Relaxed point defects in MoTe3Ga (P3)

Each is one defect in a periodic cell, named by the atoms that it adds and removes. Nearby atoms may have rearranged, and its site needn't be the most stable one. Unless it was free, the lattice is the bulk crystal's, which may come from another functional.

One Ga vacancy (Ga35Mo36Te108, charge -1), loosely relaxed in r2SCAN+rVV10:
179
Lattice="10.6019 6.121 0 0 12.2421 0 0 0 39.6517" pbc="T T T"
Mo 1.772 1.028 0.037
Mo 0.001 4.076 0.043
Mo 3.543 4.074 0.034
Mo 7.068 4.087 0.035
Mo 1.76 7.145 0.037
Mo 5.307 7.143 0.042
Mo 0.007 10.192 0.042
Mo 3.539 10.208 0.045
Mo 7.065 10.203 0.049
Mo 5.293 13.262 0.035
Mo 8.842 13.266 0.034
Mo 8.84 7.149 0.051
Te 1.778 5.094 1.831
Te 5.306 5.108 1.843
Te 3.524 8.162 1.84
Te 1.772 11.234 1.841
Te 8.84 11.233 1.842
Te 7.059 14.285 1.826
Te 8.844 17.334 1.84
Te 0.007 2.042 1.862
Te 3.535 2.041 1.853
Te 7.068 8.165 1.857
Te 5.302 11.228 1.861
Te 10.6 14.279 1.855
Te 1.094 10.053 5.49
Te 8.123 14.129 5.649
Te 4.669 4.003 5.723
Te 1.124 5.94 5.657
Te 8.212 6.127 5.662
Te 4.737 8.13 5.66
Te 8.224 10.155 5.719
Te 1.301 1.669 6.303
Te 4.352 12.164 6.306
Ga 2.279 8.105 6.739
Ga 9.412 16.219 6.729
Ga 5.867 6.077 6.925
Ga 2.332 4.014 7.038
Ga 9.368 8.13 7.03
Ga 5.903 10.125 7.031
Ga 9.406 12.196 6.959
Ga 5.856 14.234 7.041
Ga 2.536 12.523 8.559
Ga 2.403 8.163 9.163
Ga 9.409 16.365 9.153
Ga 5.904 6.134 9.362
Ga 5.93 10.211 9.45
Ga 9.433 12.252 9.396
Ga 2.373 4.188 9.455
Ga 9.423 8.192 9.45
Ga 5.989 14.351 9.458
Te 1.335 10.471 9.984
Te 1.287 2.006 10.486
Te 4.653 12.315 10.497
Te 8.265 6.088 10.604
Te 1.183 6.269 10.642
Te 4.686 8.156 10.601
Te 8.386 14.361 10.644
Te 4.741 4.125 10.688
Te 8.271 10.228 10.724
Te 1.778 5.089 14.448
Te 0.004 8.164 14.441
Te 7.069 8.163 14.436
Te 10.594 8.162 14.436
Te 1.77 11.224 14.43
Te 5.308 11.215 14.438
Te 3.537 14.283 14.433
Te 7.057 14.284 14.449
Te 5.312 5.117 14.458
Te 3.521 8.161 14.453
Te 8.847 11.242 14.459
Te 8.846 17.33 14.455
Mo 1.766 1.022 16.236
Mo 0.006 4.077 16.249
Mo 3.546 4.077 16.248
Mo 8.835 7.138 16.244
Mo 3.535 10.206 16.244
Mo 7.077 10.201 16.244
Mo 5.299 13.256 16.246
Mo 1.762 7.134 16.251
Mo 5.303 7.153 16.253
Mo 0.015 10.198 16.252
Mo 8.837 13.277 16.254
Mo 7.071 16.323 16.255
Te 0.001 2.037 18.044
Te 1.774 5.094 18.049
Te 3.529 8.165 18.048
Te 7.074 8.164 18.048
Te 1.774 11.229 18.047
Te 5.306 11.217 18.045
Te 8.84 11.226 18.046
Te 3.533 14.278 18.043
Te 8.842 17.341 18.048
Te 5.305 5.107 18.052
Te 0.003 8.162 18.056
Te 7.062 14.282 18.052
Te 1.758 1.026 21.555
Te 3.536 4.081 21.555
Te 7.064 4.082 21.553
Te 1.761 7.136 21.554
Te 5.292 7.148 21.555
Te 8.829 7.136 21.554
Te 0.002 10.203 21.554
Te 3.53 10.203 21.553
Te 7.07 10.203 21.555
Te 10.598 10.203 21.553
Te 5.294 13.257 21.554
Te 8.826 13.268 21.555
Mo 3.529 2.041 23.356
Mo 1.764 5.093 23.358
Mo 5.302 5.108 23.358
Mo 3.52 8.166 23.358
Mo 7.063 8.162 23.355
Mo 10.588 8.166 23.359
Mo 1.768 11.229 23.358
Mo 5.298 11.214 23.358
Mo 8.837 11.229 23.358
Mo 7.054 14.287 23.358
Mo 10.597 14.283 23.355
Mo 8.832 17.336 23.358
Te 1.756 1.032 25.154
Te 3.544 4.081 25.154
Te 7.064 4.082 25.167
Te 1.757 7.13 25.154
Te 8.825 7.13 25.154
Te 5.29 7.153 25.153
Te 0.01 10.202 25.154
Te 3.53 10.202 25.167
Te 7.078 10.202 25.154
Te 10.598 10.203 25.167
Te 5.291 13.251 25.154
Te 8.824 13.274 25.154
Te 2.353 4.088 29.043
Te 5.898 6.124 29.042
Te 2.36 8.174 29.041
Te 9.429 8.174 29.041
Te 5.887 10.209 29.042
Te 2.363 12.245 29.043
Te 9.431 12.245 29.043
Te 5.895 14.295 29.042
Te 9.421 16.33 29.042
Ga 1.18 2.045 30.303
Ga 4.714 4.088 30.303
Ga 1.183 6.128 30.305
Ga 8.252 6.128 30.305
Ga 4.713 8.166 30.303
Ga 1.18 10.209 30.304
Ga 8.248 10.21 30.304
Ga 4.717 12.249 30.305
Ga 8.248 14.287 30.304
Ga 1.178 2.046 32.73
Ga 4.713 4.092 32.73
Ga 1.184 6.129 32.732
Ga 8.252 6.129 32.731
Ga 4.712 8.168 32.729
Ga 1.179 10.212 32.731
Ga 8.248 10.213 32.73
Ga 4.717 12.25 32.732
Ga 8.246 14.289 32.73
Te 2.36 4.083 33.987
Te 5.896 6.135 33.985
Te 2.353 8.172 33.987
Te 9.421 8.173 33.987
Te 5.894 10.204 33.986
Te 2.361 12.256 33.987
Te 9.43 12.257 33.987
Te 5.886 14.293 33.987
Te 9.428 16.325 33.988
Te 0.005 2.041 37.894
Te 3.534 2.04 37.875
Te 1.764 5.105 37.895
Te 5.3 5.101 37.888
Te 8.839 5.112 37.901
Te 0.001 8.163 37.879
Te 3.542 8.165 37.899
Te 7.072 8.164 37.892
Te 1.766 11.217 37.896
Te 5.3 11.226 37.893
Te 8.83 11.215 37.897
Te 7.073 14.284 37.891

One Mo vacancy (Ga36Mo35Te108, charge -2), relaxed in r2SCAN+rVV10:
179
Lattice="10.6019 6.121 0 0 12.2421 0 0 0 39.6517" pbc="T T T"
Mo 1.778 1.029 0.007
Mo 0.006 4.086 0.006
Mo 3.529 4.074 0.007
Mo 7.073 4.086 0.007
Mo 1.755 7.141 0.007
Mo 5.312 7.15 0.007
Mo 8.823 7.142 0.007
Mo 3.539 10.207 0.007
Mo 7.063 10.194 0.007
Mo 5.29 13.262 0.007
Mo 8.845 13.271 0.006
Mo 10.598 16.316 0.007
Te 3.534 2.042 1.821
Te 1.771 5.096 1.809
Te 5.303 5.11 1.804
Te 0 8.163 1.821
Te 3.525 8.161 1.803
Te 7.068 8.163 1.822
Te 10.593 8.162 1.803
Te 1.769 11.231 1.804
Te 5.306 11.217 1.809
Te 8.837 11.23 1.803
Te 7.059 14.283 1.803
Te 8.839 17.338 1.809
Te 1.183 2.034 5.733
Te 4.706 4.07 5.73
Te 1.172 6.123 5.733
Te 8.241 6.124 5.734
Te 4.717 8.155 5.732
Te 1.171 10.191 5.73
Te 8.239 10.191 5.73
Te 4.707 12.244 5.733
Te 8.251 14.276 5.732
Ga 2.352 4.08 6.996
Ga 5.885 6.111 6.997
Ga 2.359 8.158 6.996
Ga 9.427 8.159 6.997
Ga 5.886 10.201 6.996
Ga 2.352 12.231 6.998
Ga 9.419 12.231 6.997
Ga 5.893 14.279 6.996
Ga 9.42 16.322 6.995
Ga 2.349 4.082 9.424
Ga 5.884 6.112 9.426
Ga 2.359 8.16 9.424
Ga 9.426 8.16 9.425
Ga 5.883 10.203 9.424
Ga 2.349 12.234 9.426
Ga 9.417 12.233 9.426
Ga 5.892 14.28 9.424
Ga 9.417 16.325 9.423
Te 1.184 2.036 10.684
Te 4.701 4.068 10.682
Te 1.171 6.126 10.682
Te 8.239 6.126 10.684
Te 4.718 8.157 10.683
Te 1.168 10.189 10.682
Te 8.235 10.189 10.684
Te 4.705 12.247 10.682
Te 8.252 14.278 10.682
Te 1.788 5.082 14.524
Te 5.321 5.108 14.522
Te 0.012 8.153 14.511
Te 3.532 8.156 14.527
Te 7.083 8.158 14.511
Te 10.6 8.157 14.526
Te 1.787 11.229 14.522
Te 5.322 11.204 14.522
Te 8.86 11.228 14.529
Te 3.542 14.278 14.512
Te 7.065 14.279 14.523
Te 8.857 17.327 14.527
Mo 0.023 4.072 16.322
Mo 3.556 4.078 16.316
Mo 1.772 7.124 16.316
Mo 5.316 7.143 16.314
Mo 8.845 7.134 16.318
Mo 0.027 10.19 16.314
Mo 3.548 10.199 16.316
Mo 7.091 10.194 16.316
Mo 1.772 13.263 16.318
Mo 5.306 13.252 16.312
Mo 8.844 13.267 16.316
Mo 7.079 16.317 16.317
Te 0.011 2.031 18.133
Te 1.792 5.088 18.133
Te 5.316 5.104 18.125
Te 0.011 8.153 18.119
Te 3.541 8.155 18.116
Te 7.082 8.159 18.12
Te 1.783 11.221 18.125
Te 5.318 11.218 18.121
Te 8.857 11.221 18.123
Te 3.543 14.279 18.121
Te 7.066 14.275 18.121
Te 8.854 17.332 18.116
Te 7.075 4.099 21.53
Te 8.791 7.132 21.544
Te 1.752 7.181 21.548
Te 3.539 10.188 21.52
Te 10.564 16.289 21.537
Te 0.075 4.052 21.633
Te 5.309 7.201 21.551
Te 7.047 10.271 21.553
Te 1.751 13.151 21.587
Te 8.758 13.27 21.553
Te 3.636 4.115 21.659
Te 5.007 13.431 21.732
Mo 10.561 8.03 23.343
Mo 1.763 11.058 23.342
Mo 8.819 5.093 23.357
Mo 1.88 5.209 23.358
Mo 5.455 5.213 23.374
Mo 3.519 8.192 23.362
Mo 7.056 8.228 23.356
Mo 5.229 11.196 23.359
Mo 8.814 11.253 23.357
Mo 10.545 14.274 23.355
Mo 7.048 14.375 23.364
Te 1.797 13.195 25.038
Te 4.992 13.445 24.972
Te 0.077 4.044 25.079
Te 3.646 4.186 25.14
Te 7.089 4.1 25.209
Te 8.802 7.129 25.156
Te 1.745 7.175 25.168
Te 5.308 7.222 25.174
Te 3.527 10.198 25.199
Te 7.058 10.275 25.161
Te 8.762 13.275 25.161
Te 10.585 16.299 25.162
Te 2.358 4.072 28.905
Te 5.897 6.105 28.938
Te 9.431 8.164 28.941
Te 2.354 12.236 28.918
Te 9.434 12.226 28.938
Te 5.894 14.265 28.914
Te 2.362 8.164 28.959
Te 5.886 10.192 28.952
Te 9.414 16.317 28.952
Ga 1.187 2.04 30.183
Ga 4.711 4.062 30.173
Ga 1.19 6.1 30.185
Ga 8.247 6.122 30.194
Ga 4.719 8.145 30.197
Ga 1.178 10.21 30.192
Ga 8.25 10.195 30.195
Ga 4.7 12.236 30.186
Ga 8.239 14.266 30.186
Ga 1.181 2.024 32.614
Ga 4.711 4.067 32.606
Ga 1.187 6.104 32.614
Ga 8.251 6.114 32.62
Ga 4.715 8.144 32.623
Ga 1.181 10.198 32.62
Ga 8.248 10.194 32.622
Ga 4.712 12.232 32.616
Ga 8.243 14.269 32.615
Te 2.363 4.062 33.886
Te 5.894 6.108 33.886
Te 2.351 8.152 33.885
Te 9.423 8.156 33.89
Te 5.892 10.188 33.887
Te 2.362 12.238 33.895
Te 9.434 12.24 33.884
Te 5.884 14.274 33.885
Te 9.427 16.308 33.884
Te 3.534 2.043 37.842
Te -0.001 8.164 37.842
Te 7.067 8.163 37.841
Te 0.004 2.041 37.861
Te 1.765 5.108 37.854
Te 5.297 5.099 37.861
Te 8.833 5.108 37.855
Te 3.537 8.162 37.862
Te 1.763 11.22 37.861
Te 5.299 11.229 37.855
Te 8.83 11.22 37.86
Te 7.071 14.283 37.861

One Mo vacancy (Ga36Mo35Te108, charge -1, atomic moments summing to 0.9 μB), loosely relaxed in r2SCAN+rVV10:
179
Lattice="10.6019 6.121 0 0 12.2421 0 0 0 39.6517" pbc="T T T"
Mo 1.77 1.025 0.004
Mo 3.534 4.077 0.004
Mo 7.067 4.083 0.003
Mo 1.76 7.144 0.003
Mo 5.304 7.146 0.004
Mo 8.828 7.144 0.003
Mo 0 10.198 0.004
Mo 3.533 10.204 0.003
Mo 7.068 10.198 0.004
Mo 10.601 10.204 0.002
Mo 5.294 13.265 0.003
Mo 8.838 13.267 0.004
Te 3.533 2.042 1.815
Te 1.77 5.096 1.801
Te 5.303 5.109 1.802
Te 3.524 8.162 1.801
Te 7.067 8.163 1.815
Te 10.592 8.162 1.801
Te 1.768 11.231 1.803
Te 5.304 11.217 1.801
Te 8.837 11.23 1.802
Te 7.058 14.283 1.801
Te 10.601 14.284 1.815
Te 8.838 17.338 1.801
Te 1.184 2.036 5.72
Te 4.705 4.071 5.72
Te 1.173 6.127 5.718
Te 8.241 6.127 5.719
Te 4.719 8.158 5.72
Te 1.171 10.192 5.721
Te 8.239 10.193 5.72
Te 4.707 12.248 5.718
Te 8.253 14.278 5.72
Ga 2.35 4.085 6.983
Ga 5.886 6.114 6.985
Ga 2.361 8.16 6.984
Ga 9.428 8.161 6.985
Ga 5.884 10.206 6.984
Ga 2.353 12.235 6.985
Ga 9.42 12.235 6.985
Ga 5.894 14.281 6.984
Ga 9.418 16.327 6.984
Ga 2.347 4.082 9.41
Ga 5.885 6.111 9.413
Ga 2.361 8.157 9.411
Ga 9.427 8.157 9.412
Ga 5.881 10.203 9.412
Ga 2.351 12.231 9.413
Ga 9.418 12.232 9.413
Ga 5.893 14.278 9.412
Ga 9.415 16.325 9.411
Te 1.185 2.034 10.667
Te 4.701 4.067 10.664
Te 1.171 6.125 10.667
Te 8.239 6.125 10.671
Te 4.719 8.155 10.669
Te 1.167 10.187 10.664
Te 8.236 10.188 10.666
Te 4.705 12.245 10.67
Te 8.252 14.277 10.667
Te 1.786 5.086 14.52
Te 5.317 5.108 14.52
Te 0.008 8.156 14.509
Te 3.53 8.159 14.524
Te 7.078 8.16 14.507
Te 10.599 8.159 14.522
Te 1.783 11.23 14.52
Te 5.32 11.208 14.52
Te 8.854 11.23 14.523
Te 3.54 14.278 14.511
Te 7.063 14.28 14.521
Te 8.852 17.328 14.523
Mo 1.771 1.021 16.316
Mo 0.017 4.076 16.316
Mo 3.554 4.076 16.313
Mo 1.77 7.127 16.313
Mo 5.313 7.145 16.312
Mo 8.84 7.134 16.313
Mo 0.023 10.192 16.312
Mo 3.547 10.202 16.314
Mo 7.089 10.196 16.314
Mo 5.305 13.253 16.312
Mo 8.842 13.267 16.314
Mo 7.078 16.318 16.316
Te 0.004 2.035 18.123
Te 1.788 5.089 18.123
Te 5.314 5.104 18.119
Te 0.009 8.154 18.116
Te 3.538 8.158 18.111
Te 7.079 8.159 18.117
Te 1.781 11.221 18.12
Te 5.317 11.218 18.118
Te 8.854 11.222 18.118
Te 3.54 14.279 18.117
Te 7.066 14.277 18.119
Te 8.851 17.333 18.113
Te 7.076 4.106 21.542
Te 7.061 10.27 21.549
Te 10.56 16.276 21.538
Te 0.067 4.058 21.619
Te 8.792 7.136 21.557
Te 1.767 7.157 21.556
Te 5.308 7.198 21.553
Te 3.539 10.212 21.556
Te 1.708 13.154 21.559
Te 8.768 13.271 21.563
Te 3.645 4.08 21.673
Te 5.05 13.433 21.709
Mo 1.72 11.103 23.346
Mo 1.869 5.17 23.369
Mo 5.445 5.214 23.389
Mo 10.563 8.066 23.352
Mo 3.525 8.183 23.37
Mo 7.043 8.233 23.365
Mo 5.28 11.241 23.369
Mo 8.825 11.245 23.364
Mo 10.571 14.261 23.362
Mo 7.053 14.378 23.376
Mo 8.829 17.329 23.364
Te 5.03 13.45 25.01
Te 0.067 4.049 25.11
Te 1.753 13.199 25.081
Te 7.095 4.106 25.219
Te 3.655 4.16 25.155
Te 8.803 7.134 25.155
Te 1.76 7.155 25.176
Te 5.309 7.228 25.191
Te 3.525 10.225 25.176
Te 7.073 10.275 25.181
Te 8.776 13.274 25.164
Te 10.582 16.289 25.174
Te 2.355 4.065 28.932
Te 2.354 12.231 28.936
Te 9.438 12.222 28.949
Te 5.894 14.261 28.927
Te 5.897 6.101 28.953
Te 2.362 8.161 28.971
Te 9.43 8.161 28.95
Te 5.883 10.187 28.964
Te 9.415 16.314 28.967
Ga 1.183 2.031 30.198
Ga 4.714 4.057 30.189
Ga 1.19 6.098 30.2
Ga 8.248 6.12 30.204
Ga 4.719 8.14 30.209
Ga 1.179 10.205 30.205
Ga 8.249 10.192 30.202
Ga 4.701 12.232 30.197
Ga 8.24 14.26 30.194
Ga 1.181 2.025 32.627
Ga 4.716 4.062 32.62
Ga 1.188 6.103 32.628
Ga 8.251 6.113 32.63
Ga 4.716 8.142 32.634
Ga 1.181 10.197 32.63
Ga 8.249 10.192 32.629
Ga 4.712 12.231 32.626
Ga 8.245 14.266 32.623
Te 2.366 4.063 33.898
Te 5.895 6.107 33.896
Te 2.352 8.152 33.894
Te 9.422 8.155 33.9
Te 5.894 10.188 33.895
Te 2.362 12.238 33.904
Te 9.433 12.237 33.894
Te 5.888 14.27 33.897
Te 9.427 16.307 33.892
Te 3.531 2.042 37.844
Te 7.065 8.163 37.843
Te 10.599 14.285 37.844
Te 0.003 2.041 37.855
Te 1.764 5.107 37.854
Te 5.295 5.099 37.855
Te 8.832 5.107 37.854
Te 3.536 8.162 37.855
Te 1.761 11.219 37.855
Te 5.298 11.228 37.854
Te 8.83 11.22 37.854
Te 7.071 14.283 37.855

One Mo vacancy (Ga36Mo35Te108, charge +1, atomic moments summing to 0.9 μB), loosely relaxed in r2SCAN+rVV10:
179
Lattice="10.6019 6.121 0 0 12.2421 0 0 0 39.6517" pbc="T T T"
Mo 8.833 7.135 0.019
Mo 1.67 7.289 0.011
Mo 5.45 7.347 0.024
Mo 0.028 10.182 0.014
Mo 3.569 10.216 0.019
Mo 7.076 10.182 0.022
Mo 10.455 10.153 0.019
Mo 5.365 13.093 0.029
Mo 1.647 13.154 0.015
Mo 8.894 13.273 0.016
Mo 7.335 16.343 0.016
Te 5.267 5.073 1.497
Te 3.527 2.086 1.601
Te 1.864 5.038 1.556
Te 3.536 8.153 1.807
Te 10.592 8.159 1.843
Te 1.798 11.193 1.848
Te 8.829 11.258 1.849
Te 7.068 14.277 1.798
Te 7.144 8.184 1.91
Te 5.326 11.156 1.881
Te 10.585 14.295 1.896
Te 8.928 17.36 1.883
Te 4.751 4.076 5.615
Te 1.214 6.103 5.594
Te 4.755 8.152 5.646
Te 8.272 10.183 5.649
Te 4.735 12.249 5.644
Te 8.283 14.27 5.641
Te 1.223 2.023 5.653
Te 8.27 6.12 5.66
Te 1.199 10.18 5.652
Ga 2.398 4.08 6.886
Ga 5.916 6.108 6.912
Ga 2.388 8.136 6.888
Ga 9.463 8.155 6.91
Ga 5.916 10.203 6.904
Ga 2.386 12.222 6.911
Ga 9.469 12.229 6.885
Ga 5.924 14.287 6.898
Ga 9.448 16.313 6.91
Ga 2.389 4.076 9.317
Ga 5.919 6.109 9.337
Ga 2.389 8.14 9.319
Ga 9.46 8.15 9.335
Ga 5.914 10.199 9.331
Ga 2.388 12.221 9.336
Ga 9.461 12.225 9.315
Ga 5.925 14.276 9.327
Ga 9.45 16.316 9.336
Te 1.221 2.029 10.577
Te 4.736 4.065 10.583
Te 1.205 6.111 10.581
Te 8.274 6.116 10.592
Te 4.742 8.152 10.583
Te 1.207 10.173 10.581
Te 8.272 10.188 10.576
Te 4.741 12.242 10.587
Te 8.288 14.26 10.578
Te 0.005 2.04 14.495
Te 1.791 5.089 14.496
Te 5.325 5.111 14.496
Te 0.018 8.16 14.485
Te 3.538 8.16 14.497
Te 7.085 8.16 14.485
Te 1.79 11.231 14.495
Te 5.325 11.21 14.496
Te 8.858 11.232 14.495
Te 3.552 14.281 14.485
Te 7.073 14.282 14.496
Te 8.859 17.331 14.497
Mo 0.018 4.08 16.295
Mo 3.56 4.076 16.293
Mo 1.779 7.134 16.294
Mo 5.317 7.148 16.293
Mo 8.847 7.135 16.293
Mo 0.027 10.197 16.293
Mo 3.552 10.201 16.295
Mo 7.094 10.197 16.293
Mo 1.783 13.269 16.293
Mo 5.314 13.255 16.293
Mo 8.851 13.269 16.293
Mo 7.086 16.322 16.295
Te 0.011 2.039 18.094
Te 1.788 5.095 18.094
Te 5.32 5.105 18.094
Te 0.016 8.16 18.096
Te 3.545 8.16 18.094
Te 7.084 8.16 18.096
Te 1.786 11.227 18.094
Te 5.322 11.216 18.094
Te 8.854 11.227 18.094
Te 3.55 14.281 18.095
Te 7.079 14.281 18.094
Te 8.856 17.337 18.094
Te 1.74 1.037 21.544
Te 3.518 4.092 21.543
Te 7.045 4.093 21.542
Te 1.742 7.146 21.543
Te 8.81 7.146 21.543
Te 5.274 7.158 21.544
Te 3.511 10.214 21.542
Te 7.052 10.213 21.543
Te 10.58 10.214 21.542
Te 5.276 13.267 21.542
Te 8.808 13.279 21.544
Te 10.586 16.334 21.543
Mo 3.511 2.051 23.341
Mo 1.746 5.104 23.345
Mo 5.283 5.118 23.344
Mo 8.814 5.104 23.344
Mo 3.502 8.176 23.344
Mo 7.045 8.173 23.342
Mo 10.57 8.176 23.344
Mo 1.749 11.239 23.344
Mo 5.28 11.225 23.344
Mo 8.817 11.239 23.345
Mo 7.036 14.297 23.344
Mo 10.579 14.294 23.342
Te 1.738 1.043 25.14
Te 3.525 4.09 25.142
Te 1.738 7.142 25.142
Te 8.807 7.142 25.141
Te 5.272 7.164 25.141
Te 7.058 10.212 25.142
Te 5.273 13.262 25.141
Te 8.805 13.285 25.14
Te 10.592 16.333 25.142
Te 7.045 4.092 25.153
Te 3.511 10.214 25.153
Te 10.579 10.213 25.153
Te 9.384 12.244 29.05
Te 2.307 4.088 29.064
Te 5.845 6.118 29.06
Te 2.32 8.174 29.067
Te 9.377 8.166 29.07
Te 5.838 10.2 29.069
Te 2.315 12.249 29.055
Te 5.841 14.299 29.066
Te 9.373 16.333 29.07
Ga 1.134 2.045 30.317
Ga 4.663 4.09 30.33
Ga 1.133 6.129 30.313
Ga 8.191 6.125 30.327
Ga 4.671 8.153 30.328
Ga 1.137 10.213 30.315
Ga 8.203 10.211 30.312
Ga 4.667 12.247 30.313
Ga 8.2 14.282 30.31
Ga 1.134 2.049 32.745
Ga 1.135 6.129 32.74
Ga 1.142 10.215 32.742
Ga 8.207 10.211 32.738
Ga 4.669 12.245 32.739
Ga 8.194 14.281 32.737
Ga 4.658 4.085 32.762
Ga 8.188 6.118 32.757
Ga 4.667 8.146 32.76
Te 2.299 4.09 34.021
Te 2.302 8.172 34.008
Te 9.371 8.165 33.995
Te 5.852 10.198 33.991
Te 2.32 12.26 34.007
Te 9.384 12.257 34
Te 5.839 14.282 34.007
Te 9.386 16.315 33.992
Te 5.841 6.115 34.054
Te 0.005 2.04 37.843
Te 7.142 8.188 37.787
Te 1.791 11.177 37.834
Te 5.317 11.179 37.818
Te 8.818 11.241 37.839
Te 10.58 14.293 37.782
Te 8.915 17.379 37.802
Te 3.556 8.155 37.879
Te 7.077 14.274 37.891
Te 3.533 2.091 38.1
Te 1.865 5.038 38.134
Te 5.264 5.076 38.189

One Te vacancy (Ga36Mo36Te107, charge -2), loosely relaxed in r2SCAN+rVV10:
179
Lattice="10.6019 6.121 0 0 12.2421 0 0 0 39.6517" pbc="T T T"
Mo 1.766 1.027 0.037
Mo 3.536 4.076 0.044
Mo 7.059 4.083 0.04
Mo 1.758 7.144 0.044
Mo 5.299 7.142 0.045
Mo 8.827 7.144 0.039
Mo -0.001 10.195 0.037
Mo 3.533 10.204 0.049
Mo 10.595 10.201 0.04
Mo 5.291 13.264 0.04
Mo 8.836 13.27 0.04
Mo 7.059 10.203 0.052
Te 1.765 5.091 1.843
Te 10.588 8.159 1.843
Te 1.762 11.233 1.842
Te 8.834 11.235 1.846
Te 7.056 14.285 1.843
Te 8.835 17.334 1.838
Te 3.529 2.039 1.859
Te 5.298 5.107 1.856
Te 3.521 8.16 1.854
Te 7.063 8.161 1.86
Te 5.295 11.229 1.868
Te 10.597 14.286 1.86
Te 8.248 6.148 5.647
Te 1.258 6.269 5.627
Te 1.152 2.107 5.701
Te 4.734 3.892 5.738
Te 8.314 10.203 5.714
Te 8.101 14.206 5.727
Te 4.812 8.399 5.766
Te 1.326 10.392 5.764
Ga 5.863 6.105 6.844
Ga 9.411 16.303 6.843
Ga 2.36 4.173 6.856
Ga 2.436 8.292 6.923
Ga 5.951 10.732 6.908
Ga 9.502 12.284 6.863
Ga 2.763 12.567 6.913
Ga 5.323 13.321 6.863
Ga 9.424 8.157 6.967
Ga 5.76 14.073 9.201
Ga 2.324 4.121 9.297
Ga 5.873 6.093 9.281
Ga 9.465 12.23 9.301
Ga 9.384 16.307 9.279
Ga 2.37 8.198 9.35
Ga 9.415 8.151 9.387
Ga 5.867 10.276 9.363
Ga 2.39 12.261 9.358
Te 4.72 3.995 10.472
Te 8.164 14.249 10.465
Te 1.174 2.083 10.615
Te 8.212 6.096 10.586
Te 1.193 6.165 10.611
Te 4.744 8.133 10.579
Te 1.112 10.208 10.58
Te 8.269 10.212 10.614
Te 4.644 12.193 10.828
Te 1.775 5.081 14.467
Te 5.308 5.104 14.458
Te 0 8.155 14.454
Te 3.522 8.154 14.463
Te 7.072 8.155 14.457
Te 10.589 8.154 14.47
Te 1.776 11.226 14.465
Te 5.32 11.195 14.484
Te 8.842 11.228 14.475
Te 3.537 14.276 14.455
Te 7.06 14.275 14.462
Te 8.844 17.324 14.468
Mo 1.77 1.023 16.269
Mo 0.004 4.074 16.273
Mo 3.547 4.071 16.268
Mo 1.761 7.129 16.268
Mo 5.302 7.142 16.266
Mo 8.83 7.127 16.272
Mo 0.012 10.19 16.269
Mo 3.536 10.194 16.273
Mo 7.084 10.186 16.281
Mo 5.299 13.25 16.268
Mo 8.837 13.267 16.273
Mo 7.069 16.315 16.269
Te 1.775 5.091 18.069
Te 5.305 5.101 18.067
Te 7.069 8.149 18.076
Te 0.003 8.156 18.073
Te 3.53 8.154 18.067
Te 10.599 8.155 18.069
Te 1.771 11.223 18.069
Te 5.306 11.212 18.072
Te 8.843 11.224 18.075
Te 3.537 14.277 18.069
Te 7.063 14.278 18.07
Te 8.84 17.33 18.069
Te 1.757 1.025 21.567
Te 3.537 4.081 21.57
Te 7.063 4.08 21.565
Te 1.761 7.134 21.57
Te 5.291 7.145 21.567
Te 8.829 7.134 21.571
Te 0.002 10.202 21.57
Te 3.53 10.201 21.566
Te 7.071 10.202 21.571
Te 10.598 10.202 21.565
Te 5.295 13.256 21.571
Te 8.825 13.268 21.566
Mo 3.525 2.038 23.37
Mo 1.76 5.088 23.374
Mo 5.307 5.108 23.374
Mo 3.522 8.166 23.374
Mo 7.058 8.158 23.37
Mo 10.59 8.168 23.374
Mo 1.772 11.229 23.374
Mo 5.293 11.21 23.374
Mo 8.842 11.23 23.374
Mo 7.056 14.288 23.374
Mo 10.592 14.279 23.37
Mo 8.826 17.329 23.374
Te 1.754 1.032 25.17
Te 3.545 4.08 25.167
Te 7.062 4.079 25.187
Te 1.754 7.127 25.167
Te 8.822 7.127 25.166
Te 5.288 7.153 25.17
Te 0.01 10.2 25.167
Te 3.528 10.201 25.185
Te 7.079 10.201 25.166
Te 10.596 10.201 25.186
Te 5.289 13.248 25.167
Te 8.822 13.275 25.17
Te 2.355 4.081 29.018
Te 5.901 6.115 29.013
Te 2.366 8.169 29.012
Te 9.434 8.168 29.012
Te 5.89 10.201 29.018
Te 2.368 12.237 29.013
Te 9.436 12.238 29.014
Te 5.9 14.29 29.015
Te 9.422 16.322 29.017
Ga 1.183 2.037 30.273
Ga 4.717 4.084 30.274
Ga 1.187 6.125 30.274
Ga 8.254 6.123 30.273
Ga 4.716 8.157 30.274
Ga 1.183 10.203 30.273
Ga 8.252 10.203 30.272
Ga 4.72 12.244 30.273
Ga 8.252 14.279 30.274
Ga 1.185 2.032 32.702
Ga 4.719 4.078 32.703
Ga 1.189 6.115 32.703
Ga 8.257 6.113 32.703
Ga 4.719 8.153 32.703
Ga 1.185 10.197 32.702
Ga 8.253 10.199 32.701
Ga 4.723 12.235 32.702
Ga 8.254 14.274 32.704
Te 2.366 4.07 33.966
Te 5.903 6.121 33.966
Te 2.359 8.157 33.965
Te 9.426 8.158 33.963
Te 5.901 10.192 33.966
Te 2.369 12.241 33.964
Te 9.436 12.241 33.965
Te 5.892 14.279 33.963
Te 9.435 16.312 33.968
Te 0 2.041 37.891
Te 3.531 2.043 37.882
Te 1.762 5.106 37.899
Te 5.292 5.1 37.894
Te 8.828 5.106 37.894
Te 3.536 8.163 37.902
Te 7.061 8.166 37.89
Te 1.764 11.217 37.896
Te 5.294 11.226 37.898
Te 8.823 11.218 37.9
Te 7.069 14.283 37.894
Te 10.6 14.281 37.883
